Relaxed structures: I41/amd BaCu2O2(100) on P-4m2 AlGaAs2(100) [zincblende (110)]

2 cells of BaCu2O2(100) on 5 of AlGaAs2(100), with [010] along [001]; the film is strained by −0.4% and −0.4% in the plane and +0.7% along its normal. The learned potential PET-MAD placed the film on the substrate, for up to three pairs of terminations. DFT then relaxed up to 6 Å on each side of the interface, with the rest of the substrate held and the rest of the film rigid, and the same atoms of each slab alone.

The interface (30 Al, 60 As, 28 Ba, 56 Cu, 30 Ga and 56 O atoms), relaxed in r2SCAN+rVV10:
260
Lattice="0 5.6719 0 -19.9796 0 0 0 0 56" pbc="T T F"
As -17.985 4.082 6.511
As -13.989 4.082 6.511
As -9.993 4.082 6.511
As -5.997 4.082 6.511
As -2.001 4.082 6.511
Ga -15.986 5.254 7.203
Ga -11.991 5.254 7.203
Ga -7.995 5.254 7.203
Ga -3.999 5.254 7.203
Ga -0.003 5.254 7.203
Al -17.982 2.846 8.642
Al -13.986 2.846 8.642
Al -9.99 2.846 8.642
Al -5.994 2.846 8.642
Al -1.998 2.846 8.642
As -15.986 1.431 8.76
As -11.99 1.431 8.76
As -7.994 1.431 8.76
As -3.998 1.431 8.76
As -0.002 1.431 8.76
As -17.979 4.216 10.715
As -13.983 4.216 10.715
As -9.987 4.216 10.715
As -5.991 4.216 10.715
As -1.995 4.216 10.715
Ga -19.976 5.653 10.758
Ga -15.98 5.653 10.758
Ga -11.984 5.653 10.758
Ga -7.988 5.653 10.758
Ga -3.992 5.653 10.758
As -15.984 1.421 12.736
As -11.988 1.421 12.736
As -7.992 1.421 12.736
As -3.996 1.421 12.736
As 0 1.421 12.736
Al -17.982 2.836 12.736
Al -13.986 2.836 12.736
Al -9.99 2.836 12.736
Al -5.994 2.836 12.736
Al -1.998 2.836 12.736
Ga -15.984 0 14.734
Ga -11.988 0 14.734
Ga -7.992 0 14.734
Ga -3.996 0 14.734
Ga 0 0 14.734
As -17.982 4.251 14.734
As -13.986 4.251 14.734
As -9.99 4.251 14.734
As -5.994 4.251 14.734
As -1.998 4.251 14.734
As -15.984 1.421 16.732
As -11.988 1.421 16.732
As -7.992 1.421 16.732
As -3.996 1.421 16.732
As 0 1.421 16.732
Al -17.982 2.836 16.732
Al -13.986 2.836 16.732
Al -9.99 2.836 16.732
Al -5.994 2.836 16.732
Al -1.998 2.836 16.732
Ga -15.984 0 18.73
Ga -11.988 0 18.73
Ga -7.992 0 18.73
Ga -3.996 0 18.73
Ga 0 0 18.73
As -17.982 4.251 18.73
As -13.986 4.251 18.73
As -9.99 4.251 18.73
As -5.994 4.251 18.73
As -1.998 4.251 18.73
As -15.984 1.421 20.728
As -11.988 1.421 20.728
As -7.992 1.421 20.728
As -3.996 1.421 20.728
As 0 1.421 20.728
Al -17.982 2.836 20.728
Al -13.986 2.836 20.728
Al -9.99 2.836 20.728
Al -5.994 2.836 20.728
Al -1.998 2.836 20.728
Ga -15.984 0 22.726
Ga -11.988 0 22.726
Ga -7.992 0 22.726
Ga -3.996 0 22.726
Ga 0 0 22.726
As -17.982 4.251 22.726
As -13.986 4.251 22.726
As -9.99 4.251 22.726
As -5.994 4.251 22.726
As -1.998 4.251 22.726
As -19.964 1.405 24.724
As -15.969 1.411 24.732
As -11.946 1.419 24.732
As -8.008 1.418 24.734
As -4.022 1.431 24.709
Al -17.966 2.82 24.715
Al -13.947 2.822 24.698
Al -2.002 2.818 24.706
Al -9.97 2.891 24.822
Al -6.035 2.866 24.785
As -13.908 4.321 26.655
As -2.005 4.306 26.685
Ga -15.948 5.641 26.724
Ga -4.098 5.642 26.674
Ga -19.931 5.66 26.728
Ga -11.84 0.044 26.776
Ga -8.039 0.095 26.813
As -17.936 4.208 26.765
As -6.077 4.25 26.84
As -9.941 4.208 26.952
Al -13.938 2.448 28.127
Al -1.944 2.467 28.219
Al -17.913 2.499 28.505
As -4.079 1.432 28.633
As -19.946 1.268 28.822
As -11.964 1.363 28.833
As -15.878 1.222 28.867
As -8.016 1.284 28.912
Al -6.123 2.813 28.891
Al -9.931 2.78 29.11
Cu -4.027 0.143 30.461
O -5.946 3.327 30.587
Cu -14.818 0.24 30.705
O -10.108 3.253 30.83
Cu -6.902 1.873 31.395
Cu -6.811 4.758 31.383
Ba -10.373 0.154 31.501
O -13.241 0.001 31.741
Cu -16.799 1.557 31.7
Ba -13.164 2.966 31.707
Cu -16.766 4.428 31.668
Ba -0.531 5.598 31.745
O -15.663 2.997 31.846
O -17.931 0.131 31.879
Ba -3.281 2.797 31.908
O -0.883 2.864 31.87
O -3.17 5.406 32.023
O -7.761 0.441 32.155
Cu -9.167 3.066 32.497
Cu -14.3 0.076 33.232
Cu -19.667 2.861 33.216
Cu -4.388 5.633 33.336
O -8.537 2.994 34.247
O -10.791 0.126 34.329
Cu -11.923 1.534 34.444
Cu -11.923 4.385 34.449
O -18.331 2.915 34.48
O -13.053 2.958 34.506
O -0.837 0.034 34.619
Ba -18.162 0.081 34.553
O -15.524 0.101 34.593
Ba -8.236 0.103 34.592
Cu -1.998 1.451 34.605
Ba -15.705 2.93 34.572
Ba -5.828 2.908 34.646
O -3.191 2.865 34.634
Cu -1.996 4.282 34.604
O -5.623 0.096 34.657
Cu -9.612 2.927 35.763
Cu -14.405 0.125 36.016
Cu -4.452 0.115 36.049
Cu -19.388 2.893 35.957
O -18.005 0.084 37.403
Ba -10.615 0.082 37.402
O -8.015 0.084 37.403
Ba -0.626 0.082 37.402
O -13.236 0.187 37.403
O -3.246 0.187 37.403
Cu -16.859 1.507 37.404
Cu -6.87 1.507 37.404
O -10.493 2.833 37.404
O -0.503 2.833 37.404
O -15.713 2.929 37.403
Ba -13.113 2.944 37.402
O -5.723 2.929 37.403
Ba -3.123 2.944 37.402
Cu -16.854 4.346 37.403
Cu -6.864 4.346 37.403
Cu -14.36 0.094 38.839
Cu -4.37 0.094 38.839
Cu -19.355 2.93 38.835
Cu -9.365 2.93 38.835
Ba -18.108 0.108 40.268
O -10.718 0.093 40.27
Ba -8.118 0.108 40.268
O -0.729 0.093 40.27
Cu -11.859 1.51 40.27
Cu -1.869 1.51 40.27
Ba -15.61 2.918 40.269
O -13.01 2.92 40.27
Ba -5.62 2.918 40.269
O -3.02 2.92 40.27
O -18.23 3.023 40.27
O -8.241 3.023 40.27
Cu -11.864 4.343 40.27
Cu -1.875 4.343 40.27
O -15.488 5.669 40.271
O -5.498 5.669 40.271
Cu -14.36 0.094 41.702
Cu -4.37 0.094 41.702
Cu -19.354 2.93 41.706
Cu -9.365 2.93 41.706
O -18.005 0.084 43.137
Ba -10.615 0.082 43.136
O -8.015 0.084 43.137
Ba -0.626 0.082 43.136
O -13.236 0.187 43.137
O -3.246 0.187 43.137
Cu -16.859 1.507 43.137
Cu -6.87 1.507 43.137
O -10.493 2.833 43.138
O -0.503 2.833 43.138
O -15.713 2.929 43.137
Ba -13.113 2.944 43.135
O -5.723 2.929 43.137
Ba -3.123 2.944 43.135
Cu -16.854 4.346 43.137
Cu -6.864 4.346 43.137
Cu -14.36 0.094 44.573
Cu -4.37 0.094 44.573
Cu -19.355 2.93 44.569
Cu -9.365 2.93 44.569
Ba -18.136 0.092 46.019
O -15.451 0.052 46.002
O -10.753 0.086 46.047
Ba -8.146 0.092 46.019
O -5.461 0.052 46.002
O -0.764 0.086 46.047
Ba -15.674 2.915 46.011
Ba -5.684 2.915 46.011
Cu -11.926 1.497 46.073
Cu -1.936 1.497 46.073
O -13.08 2.924 46.077
O -3.09 2.924 46.077
O -18.328 2.966 46.069
O -8.339 2.966 46.069
Cu -11.922 4.345 46.072
Cu -1.932 4.345 46.072
Cu -13.998 0.081 47.18
Cu -4.008 0.081 47.18
Cu -19.606 2.928 47.401
Cu -9.617 2.928 47.401
O -18.092 0.083 48.738
O -8.102 0.083 48.738
O -15.861 2.918 48.721
O -5.871 2.918 48.721
O -10.781 2.887 48.768
O -0.791 2.887 48.768
O -13.25 0.088 48.925
Ba -10.595 0.098 48.92
O -3.26 0.088 48.925
Ba -0.606 0.098 48.92
Cu -16.982 1.508 48.89
Cu -6.992 1.508 48.89
Ba -13.251 2.924 48.941
Ba -3.261 2.924 48.941
Cu -16.979 4.332 48.887
Cu -6.989 4.332 48.887
Cu -15.093 0.09 49.298
Cu -5.103 0.09 49.298

The strained slab of I41/amd BaCu2O2(100) alone (28 Ba, 56 Cu and 56 O atoms), relaxed in r2SCAN+rVV10:
140
Lattice="0 5.6719 0 -19.9796 0 0 0 0 32" pbc="T T F"
Cu -15.122 0.095 7.031
Cu -5.132 0.095 7.031
O -13.286 0.094 7.355
Ba -10.645 0.096 7.371
O -3.296 0.094 7.356
Ba -0.655 0.093 7.371
Cu -17.013 1.509 7.358
Cu -7.024 1.508 7.358
Ba -13.298 2.929 7.358
Ba -3.308 2.929 7.358
Cu -17.014 4.354 7.358
Cu -7.024 4.354 7.358
O -18.121 0.096 7.468
O -8.131 0.096 7.468
O -15.918 2.932 7.511
O -10.83 2.93 7.467
O -5.928 2.931 7.511
O -0.84 2.94 7.467
Cu -19.622 2.936 8.813
Cu -9.632 2.934 8.813
Cu -14.016 0.091 9.126
Cu -4.026 0.092 9.127
O -10.78 0.095 10.204
O -0.791 0.095 10.205
Cu -11.949 1.507 10.182
Cu -1.959 1.508 10.182
O -18.36 2.94 10.157
O -13.101 2.933 10.187
O -8.37 2.942 10.157
O -3.112 2.933 10.187
Cu -11.945 4.354 10.182
Cu -1.955 4.354 10.182
Ba -18.153 0.092 10.254
O -15.493 0.082 10.283
Ba -8.163 0.093 10.254
O -5.504 0.083 10.283
Ba -15.707 2.932 10.272
Ba -5.718 2.933 10.272
Cu -19.423 2.91 11.636
Cu -9.434 2.91 11.636
Cu -14.422 0.126 11.736
Cu -4.432 0.126 11.736
O -18.015 0.096 13.111
Ba -10.626 0.094 13.11
O -8.026 0.096 13.111
Ba -0.636 0.094 13.11
O -13.246 0.199 13.111
O -3.257 0.199 13.111
Cu -16.87 1.519 13.112
Cu -6.88 1.519 13.112
O -10.504 2.845 13.113
O -0.514 2.845 13.113
O -15.724 2.94 13.112
O -5.734 2.94 13.112
Ba -13.124 2.956 13.11
Ba -3.134 2.956 13.11
Cu -16.865 4.357 13.111
Cu -6.875 4.357 13.111
Cu -14.37 0.106 14.547
Cu -4.38 0.106 14.547
Cu -19.366 2.942 14.544
Cu -9.376 2.942 14.544
O -15.498 0.009 15.979
O -5.509 0.009 15.979
Ba -18.119 0.12 15.977
O -10.729 0.104 15.979
Ba -8.129 0.12 15.977
O -0.739 0.104 15.979
Cu -11.87 1.521 15.978
Cu -1.88 1.521 15.978
Ba -15.621 2.93 15.977
O -13.02 2.932 15.978
Ba -5.631 2.93 15.977
O -3.031 2.932 15.978
O -18.241 3.035 15.978
O -8.252 3.035 15.978
Cu -11.875 4.355 15.979
Cu -1.885 4.355 15.979
Cu -14.371 0.106 17.411
Cu -4.381 0.106 17.411
Cu -19.365 2.942 17.414
Cu -9.375 2.942 17.414
O -18.015 0.096 18.845
Ba -10.626 0.094 18.844
O -8.026 0.096 18.845
Ba -0.636 0.094 18.844
O -13.246 0.199 18.845
O -3.257 0.199 18.845
Cu -16.87 1.519 18.846
Cu -6.88 1.519 18.846
O -10.504 2.845 18.846
O -0.514 2.845 18.846
O -15.724 2.94 18.846
O -5.734 2.94 18.846
Ba -13.124 2.956 18.844
Ba -3.134 2.956 18.844
Cu -16.865 4.357 18.845
Cu -6.875 4.357 18.845
Cu -14.37 0.106 20.281
Cu -4.38 0.106 20.281
Cu -19.366 2.942 20.277
Cu -9.376 2.942 20.277
Ba -18.147 0.103 21.727
O -15.462 0.064 21.711
Ba -8.157 0.103 21.727
O -5.472 0.064 21.711
Ba -15.685 2.927 21.72
Ba -5.695 2.927 21.72
O -10.764 0.098 21.756
O -0.774 0.098 21.756
Cu -11.937 1.509 21.781
Cu -1.947 1.509 21.781
O -13.091 2.936 21.785
O -3.101 2.936 21.785
O -18.339 2.978 21.778
O -8.35 2.978 21.778
Cu -11.933 4.357 21.781
Cu -1.943 4.357 21.781
Cu -14.009 0.092 22.889
Cu -4.019 0.092 22.889
Cu -19.617 2.939 23.109
Cu -9.627 2.939 23.109
O -18.103 0.094 24.446
O -8.113 0.094 24.446
O -15.872 2.93 24.43
O -5.882 2.93 24.43
O -10.792 2.898 24.477
O -0.802 2.898 24.477
O -13.261 0.099 24.633
Ba -10.606 0.11 24.629
O -3.271 0.099 24.633
Ba -0.616 0.11 24.629
Cu -16.993 1.519 24.598
Cu -7.003 1.519 24.598
Ba -13.262 2.936 24.649
Ba -3.272 2.936 24.649
Cu -16.989 4.343 24.596
Cu -7 4.343 24.596
Cu -15.104 0.102 25.007
Cu -5.114 0.102 25.007

The interface (30 Al, 60 As, 28 Ba, 56 Cu, 30 Ga and 56 O atoms), relaxed in r2SCAN+rVV10:
260
Lattice="0 5.6719 0 -19.9796 0 0 0 0 56" pbc="T T F"
As -15.992 1.241 6.502
As -11.997 1.241 6.502
As -8.001 1.241 6.502
As -4.005 1.241 6.502
As -0.009 1.241 6.502
Al -17.99 2.427 7.159
Al -13.994 2.427 7.159
Al -9.998 2.427 7.159
Al -6.002 2.427 7.159
Al -2.006 2.427 7.159
Ga -15.984 0.022 8.65
Ga -11.988 0.022 8.65
Ga -7.992 0.022 8.65
Ga -3.996 0.022 8.65
Ga 0 0.022 8.65
As -17.983 4.26 8.741
As -13.987 4.26 8.741
As -9.991 4.26 8.741
As -5.995 4.26 8.741
As -1.999 4.26 8.741
As -15.986 1.405 10.716
As -11.991 1.405 10.716
As -7.995 1.405 10.716
As -3.999 1.405 10.716
As -0.003 1.405 10.716
Al -17.983 2.828 10.742
Al -13.988 2.828 10.742
Al -9.992 2.828 10.742
Al -5.996 2.828 10.742
Al -2 2.828 10.742
Ga -15.984 0 12.727
Ga -11.988 0 12.727
Ga -7.992 0 12.727
Ga -3.996 0 12.727
Ga 0 0 12.727
As -17.982 4.251 12.727
As -13.986 4.251 12.727
As -9.99 4.251 12.727
As -5.994 4.251 12.727
As -1.998 4.251 12.727
As -15.984 1.421 14.725
As -11.988 1.421 14.725
As -7.992 1.421 14.725
As -3.996 1.421 14.725
As 0 1.421 14.725
Al -17.982 2.836 14.725
Al -13.986 2.836 14.725
Al -9.99 2.836 14.725
Al -5.994 2.836 14.725
Al -1.998 2.836 14.725
Ga -15.984 0 16.723
Ga -11.988 0 16.723
Ga -7.992 0 16.723
Ga -3.996 0 16.723
Ga 0 0 16.723
As -17.982 4.251 16.723
As -13.986 4.251 16.723
As -9.99 4.251 16.723
As -5.994 4.251 16.723
As -1.998 4.251 16.723
As -15.984 1.421 18.721
As -11.988 1.421 18.721
As -7.992 1.421 18.721
As -3.996 1.421 18.721
As 0 1.421 18.721
Al -17.982 2.836 18.721
Al -13.986 2.836 18.721
Al -9.99 2.836 18.721
Al -5.994 2.836 18.721
Al -1.998 2.836 18.721
Ga -15.984 0 20.719
Ga -11.988 0 20.719
Ga -7.992 0 20.719
Ga -3.996 0 20.719
Ga 0 0 20.719
As -17.982 4.251 20.719
As -13.986 4.251 20.719
As -9.99 4.251 20.719
As -5.994 4.251 20.719
As -1.998 4.251 20.719
As -15.984 1.421 22.717
As -11.988 1.421 22.717
As -7.992 1.421 22.717
As -3.996 1.421 22.717
As 0 1.421 22.717
Al -17.982 2.836 22.717
Al -13.986 2.836 22.717
Al -9.99 2.836 22.717
Al -5.994 2.836 22.717
Al -1.998 2.836 22.717
Ga -19.968 0.007 24.719
Ga -8.014 0.011 24.746
As -17.98 4.233 24.746
As -13.992 4.227 24.722
As -9.976 4.21 24.74
As -6.024 4.239 24.73
As -1.994 4.255 24.725
Ga -11.973 5.629 24.668
Ga -15.986 5.66 24.705
Ga -4.015 5.659 24.701
As -11.966 1.417 26.639
As -15.975 1.396 26.736
As -19.95 1.477 26.726
As -4.036 1.486 26.678
Al -13.972 2.805 26.739
As -8.034 1.341 26.831
Al -9.97 2.848 26.814
Al -6.11 2.839 26.759
Al -17.913 2.876 26.81
Al -2.001 2.859 26.752
Ga -11.936 5.207 28.112
Ga -3.996 5.274 28.16
Ga -0.021 5.355 28.345
Ga -15.987 5.296 28.396
As -13.945 4.071 28.817
Ga -8.102 5.448 28.778
As -5.934 4.062 28.866
As -2.013 4.104 28.863
As -10.069 4.005 28.981
As -18.058 4.063 28.988
Cu -16.82 5.102 30.734
Cu -6.736 5.327 30.763
Cu -8.618 0.955 31.666
Ba -15.016 2.338 31.691
O -15.214 5.269 31.686
Cu -18.662 0.879 31.822
Ba -4.984 2.469 31.774
Cu -8.652 3.872 31.755
Ba -12.348 5.128 31.825
O -5.11 5.372 31.794
O -7.595 2.413 31.875
Cu -18.677 3.752 31.851
O -19.82 5.169 31.909
O -12.58 2.136 32.035
O -9.771 5.277 32.007
Ba -2.39 5.274 31.975
O -17.586 2.306 32.053
O -2.576 2.282 32.138
Cu -16.152 5.208 33.258
Cu -6.098 5.281 33.326
Cu -11.402 2.292 33.372
Cu -1.362 2.364 33.44
Cu -13.693 0.931 34.636
Cu -13.699 3.754 34.647
O -12.552 5.17 34.632
Cu -3.751 0.983 34.707
O -14.846 2.346 34.689
Ba -17.427 2.368 34.722
O -10.111 2.401 34.675
Ba -7.479 2.4 34.699
O -4.904 2.407 34.716
O -0.067 2.4 34.733
Cu -3.753 3.822 34.714
Ba -19.915 5.2 34.727
O -17.283 5.181 34.693
Ba -9.949 5.212 34.725
O -7.31 5.221 34.692
O -2.589 5.231 34.751
Cu -11.211 2.35 36.126
Cu -16.177 5.23 36.13
Cu -6.196 5.249 36.132
Cu -1.175 2.351 36.17
Cu -18.692 0.952 37.566
Cu -8.703 0.952 37.566
O -12.326 2.279 37.567
O -2.336 2.279 37.567
O -17.546 2.374 37.566
Ba -14.946 2.389 37.564
O -7.557 2.374 37.566
Ba -4.956 2.389 37.564
Cu -18.687 3.791 37.565
Cu -8.698 3.791 37.565
O -19.838 5.201 37.565
Ba -12.448 5.199 37.564
O -9.848 5.201 37.565
Ba -2.459 5.199 37.564
O -15.069 5.304 37.565
O -5.079 5.304 37.565
Cu -11.198 2.375 38.998
Cu -1.209 2.375 38.998
Cu -16.193 5.211 39.001
Cu -6.203 5.211 39.001
Cu -13.693 0.955 40.432
Cu -3.703 0.955 40.432
Ba -17.443 2.363 40.431
O -14.843 2.365 40.432
Ba -7.454 2.363 40.431
O -4.853 2.365 40.432
O -10.074 2.468 40.432
O -0.084 2.468 40.432
Cu -13.697 3.788 40.433
Cu -3.708 3.788 40.433
O -17.321 5.114 40.433
O -7.331 5.114 40.433
Ba -19.941 5.225 40.431
O -12.552 5.21 40.433
Ba -9.951 5.225 40.431
O -2.562 5.21 40.433
Cu -11.198 2.375 41.868
Cu -1.208 2.375 41.868
Cu -16.193 5.211 41.865
Cu -6.204 5.211 41.865
Cu -18.692 0.952 43.3
Cu -8.703 0.952 43.3
O -12.326 2.279 43.3
O -2.336 2.279 43.3
O -17.546 2.374 43.299
Ba -14.946 2.389 43.298
O -7.557 2.374 43.299
Ba -4.956 2.389 43.298
Cu -18.687 3.791 43.299
Cu -8.698 3.791 43.299
O -19.838 5.201 43.299
Ba -12.448 5.199 43.298
O -9.848 5.201 43.299
Ba -2.459 5.199 43.298
O -15.069 5.304 43.299
O -5.079 5.304 43.299
Cu -11.198 2.375 44.731
Cu -1.209 2.375 44.731
Cu -16.193 5.211 44.735
Cu -6.203 5.211 44.735
Cu -13.759 0.942 46.235
Cu -3.77 0.942 46.235
Ba -17.507 2.36 46.174
O -14.913 2.369 46.239
O -10.172 2.411 46.232
Ba -7.517 2.36 46.174
O -4.923 2.369 46.239
O -0.182 2.411 46.232
Cu -13.755 3.79 46.235
Cu -3.765 3.79 46.235
Ba -19.969 5.209 46.181
O -17.284 5.169 46.165
O -12.586 5.203 46.21
Ba -9.979 5.209 46.181
O -7.295 5.169 46.165
O -2.597 5.203 46.21
Cu -15.831 5.197 47.343
Cu -5.842 5.197 47.343
Cu -11.45 2.373 47.563
Cu -1.46 2.373 47.563
O -12.614 2.332 48.931
O -2.625 2.332 48.931
O -17.694 2.363 48.884
O -7.704 2.363 48.884
O -19.925 5.199 48.9
O -9.935 5.199 48.9
Cu -18.812 3.776 49.05
Cu -8.822 3.776 49.05
Cu -18.815 0.953 49.052
Cu -8.825 0.953 49.052
Ba -15.084 2.369 49.103
Ba -5.094 2.369 49.103
O -15.083 5.205 49.087
Ba -12.428 5.215 49.083
O -5.093 5.205 49.087
Ba -2.439 5.215 49.083
Cu -16.926 5.207 49.461
Cu -6.936 5.207 49.461
